Relaxed crystal structures

Y3O4Br (Cmcm), relaxed in r2SCAN:
{"group": "Cmcm", "cell": {"a": 3.767, "b": 12.517, "c": 10.727}, "sites": [["Y", "4c", 0, 0.5724, 0.25], ["Y", "8f", 0, 0.8651, 0.0279], ["Br", "4c", 0, 0.3253, 0.25], ["O", "8f", 0, 0.6793, 0.0682], ["O", "8f", 0, 0.0213, 0.1284]]}

Lu3O4Br (Cmcm), relaxed in r2SCAN:
{"group": "Cmcm", "cell": {"a": 3.989, "b": 11.442, "c": 11.357}, "sites": [["Lu", "4c", 0, 0.3822, 0.25], ["Lu", "8f", 0, 0.3127, 0.6035], ["O", "4c", 0, 0.5671, 0.25], ["O", "4c", 0, 0.8113, 0.25], ["O", "8f", 0, 0.2706, 0.0899], ["Br", "4a", 0, 0, 0]]}

Y3O4F (C2/c), relaxed in r2SCAN:
{"group": "C2/c", "cell": {"a": 12.057, "b": 5.542, "c": 7.45, "beta": 109.62}, "sites": [["Y", "4a", 0, 0, 0], ["Y", "8f", 0.1909, 0.5056, 0.3454], ["O", "8f", 0.1579, 0.2523, 0.1011], ["O", "8f", 0.1472, 0.7533, 0.0401], ["F", "4e", 0, 0.7685, 0.25]]}

Y3O4F (Cc), relaxed in r2SCAN:
{"group": "Cc", "cell": {"a": 12.015, "b": 5.703, "c": 7.364, "beta": 113.07}, "sites": [["Y", "4a", 0, -0.0275, 0], ["Y", "4a", 0.1739, 0.5325, 0.2954], ["Y", "4a", 0.877, 0.4686, 0.7292], ["F", "4a", 0.1867, 0.1776, 0.1555], ["O", "4a", 0.8313, 0.7472, 0.9071], ["O", "4a", 0.0871, 0.6338, -0.0307], ["O", "4a", 0.8813, 0.2577, 1.014], ["O", "4a", 0.0279, 0.7951, 0.2769]]}

BaYb3O4 (R-3m), relaxed in r2SCAN:
{"group": "R-3m", "cell": {"a": 6.985, "c": 34.562}, "sites": [["Ba", "3a", 0, 0, 0], ["Yb", "9e", 0.5, 0, 0], ["Yb", "3b", 0, 0, 0.5], ["Ba", "9d", 0.5, 0, 0.5], ["Yb", "6c", 0, 0, 0.2511], ["Yb", "18h", 0.4974, 0.5026, 0.2526], ["O", "6c", 0, 0, 0.1113], ["O", "18h", 0.4863, 0.5137, 0.1176], ["O", "6c", 0, 0, 0.3718], ["O", "18h", 0.4858, 0.5142, 0.3757]]}

BaSr3O4 (R-3), relaxed in r2SCAN:
{"group": "R-3", "cell": {"a": 9.841, "c": 36.413}, "sites": [["Ba", "3a", 0, 0, 0], ["Ba", "18f", 0.8595, 0.5768, 0.2497], ["Sr", "18f", 0.144, 0.4343, 0.0001], ["Sr", "3b", 0, 0, 0.5], ["Sr", "18f", 0.1429, 0.4268, 0.4996], ["Sr", "6c", 0, 0, 0.2497], ["Sr", "18f", 0.1458, 0.4312, 0.2499], ["O", "6c", 0, 0, 0.1291], ["O", "18f", 0.1478, 0.4326, 0.1256], ["O", "18f", 0.8601, 0.5653, 0.1259], ["O", "6c", 0, 0, 0.376], ["O", "18f", 0.1509, 0.4317, 0.3747], ["O", "18f", 0.8694, 0.5878, 0.3735]]}

Nd3O4F (R-3m), relaxed in r2SCAN:
{"group": "R-3m", "cell": {"a": 3.893, "c": 55.781}, "sites": [["Nd", "6c", 0, 0, 0.6936], ["Nd", "6c", 0, 0, 0.413], ["Nd", "6c", 0, 0, 0.8005], ["O", "6c", 0, 0, 0.3491], ["O", "6c", 0, 0, 0.0533], ["O", "6c", 0, 0, 0.7576], ["O", "6c", 0, 0, 0.4558], ["F", "6c", 0, 0, 0.1538]]}

Tb3O4F (C2/m), relaxed in r2SCAN:
{"group": "C2/m", "cell": {"a": 20.056, "b": 3.635, "c": 18.061, "beta": 94.81}, "sites": [["Tb", "4i", 0.8955, 0, 0.0813], ["Tb", "4i", 0.2352, 0, 0.0835], ["Tb", "4i", 0.5535, 0, 0.0881], ["Tb", "4i", 0.8109, 0, 0.2448], ["Tb", "4i", 0.4724, 0, 0.2405], ["Tb", "4i", 0.1521, 0, 0.2323], ["Tb", "4i", 0.6002, 0, 0.3978], ["Tb", "4i", 0.9351, 0, 0.4036], ["Tb", "4i", 0.2667, 0, 0.4035], ["O", "4i", 0.1203, 0, 0.0906], ["O", "4i", 0.7894, 0, 0.0398], ["O", "4i", 0.4427, 0, 0.0341], ["O", "4i", 0.3552, 0, 0.1604], ["O", "4i", 0.7128, 0, 0.1679], ["O", "4i", 0.9953, 0, 0.1525], ["O", "4i", 0.5873, 0, 0.2508], ["O", "4i", 0.9208, 0, 0.2788], ["O", "4i", 0.2584, 0, 0.28], ["O", "4i", 0.8226, 0, 0.3755], ["O", "4i", 0.4911, 0, 0.3666], ["O", "4i", 0.1528, 0, 0.3628], ["F", "4i", 0.3887, 0, 0.4655], ["F", "4i", 0.714, 0, 0.4617], ["F", "4i", 0.0502, 0, 0.4591]]}

Tb3O4F (R-3m), relaxed in r2SCAN:
{"group": "R-3m", "cell": {"a": 3.73, "c": 53.921}, "sites": [["Tb", "6c", 0, 0, 0.6935], ["Tb", "6c", 0, 0, 0.4133], ["Tb", "6c", 0, 0, 0.8004], ["O", "6c", 0, 0, 0.3491], ["O", "6c", 0, 0, 0.0534], ["O", "6c", 0, 0, 0.7576], ["O", "6c", 0, 0, 0.456], ["F", "6c", 0, 0, 0.1539]]}

Ca3HgO4 (R-3), relaxed in r2SCAN:
{"group": "R-3", "cell": {"a": 8.997, "c": 33.286}, "sites": [["Hg", "3a", 0, 0, 0], ["Hg", "18f", 0.8603, 0.5756, 0.2498], ["Ca", "18f", 0.1441, 0.4271, 0.0005], ["Ca", "3b", 0, 0, 0.5], ["Ca", "18f", 0.1389, 0.4282, 0.5008], ["Ca", "6c", 0, 0, 0.2498], ["Ca", "18f", 0.1432, 0.4271, 0.2496], ["O", "6c", 0, 0, 0.1263], ["O", "18f", 0.1483, 0.4341, 0.1261], ["O", "18f", 0.8591, 0.5624, 0.1268], ["O", "6c", 0, 0, 0.3757], ["O", "18f", 0.1514, 0.4302, 0.3737], ["O", "18f", 0.866, 0.5795, 0.3745]]}
